Relaxed crystal structures

Ta3V6C6F (P-31m), no spin, relaxed in r2SCAN:
{"group": "P-31m", "cell": {"a": 5.313, "c": 7.033}, "sites": [["Ta", "1a", 0, 0, 0], ["Ta", "2c", "1/3", "2/3", 0], ["C", "6k", 0.3314, 0, 0.1931], ["V", "6k", 0.6488, 0, 0.3327], ["F", "1b", 0, 0, 0.5]]}

TaV2C2 (P-3m1), no spin, relaxed in r2SCAN:
{"group": "P-3m1", "cell": {"a": 3.033, "c": 7.015}, "sites": [["Ta", "1a", 0, 0, 0], ["C", "2d", "1/3", "2/3", 0.196], ["V", "2d", "2/3", "1/3", 0.3348]]}

TaV2C2 (R-3m), relaxed in LDA:
{"group": "R-3m", "cell": {"a": 2.984, "c": 20.71}, "sites": [["Ta", "3a", 0, 0, 0], ["V", "6c", 0, 0, 0.2192], ["C", "6c", 0, 0, 0.3989]]}

TaV2C2 (R3m), no spin, relaxed in r2SCAN:
{"group": "R3m", "cell": {"a": 6.017, "c": 21.161}, "sites": [["Ta", "3a", 0, 0, 0], ["Ta", "9b", 0.4999, 0.5001, -0.0008], ["V", "3a", 0, 0, 0.2168], ["V", "9b", 0.4974, 0.5026, 0.2197], ["V", "3a", 0, 0, 0.7793], ["V", "9b", 0.498, 0.502, 0.7805], ["C", "3a", 0, 0, 0.4932], ["C", "9b", 0.4994, 0.5006, 0.3976], ["C", "3a", 0, 0, 0.6078], ["C", "9b", 0.5002, 0.4998, 0.6009]]}

Ta3V6C6O (P-31m), no spin, relaxed in r2SCAN:
{"group": "P-31m", "cell": {"a": 5.241, "c": 7.132}, "sites": [["Ta", "1a", 0, 0, 0], ["Ta", "2c", "1/3", "2/3", 0], ["C", "6k", 0.3355, 0, 0.1913], ["V", "6k", 0.6706, 0, 0.335], ["O", "1b", 0, 0, 0.5]]}
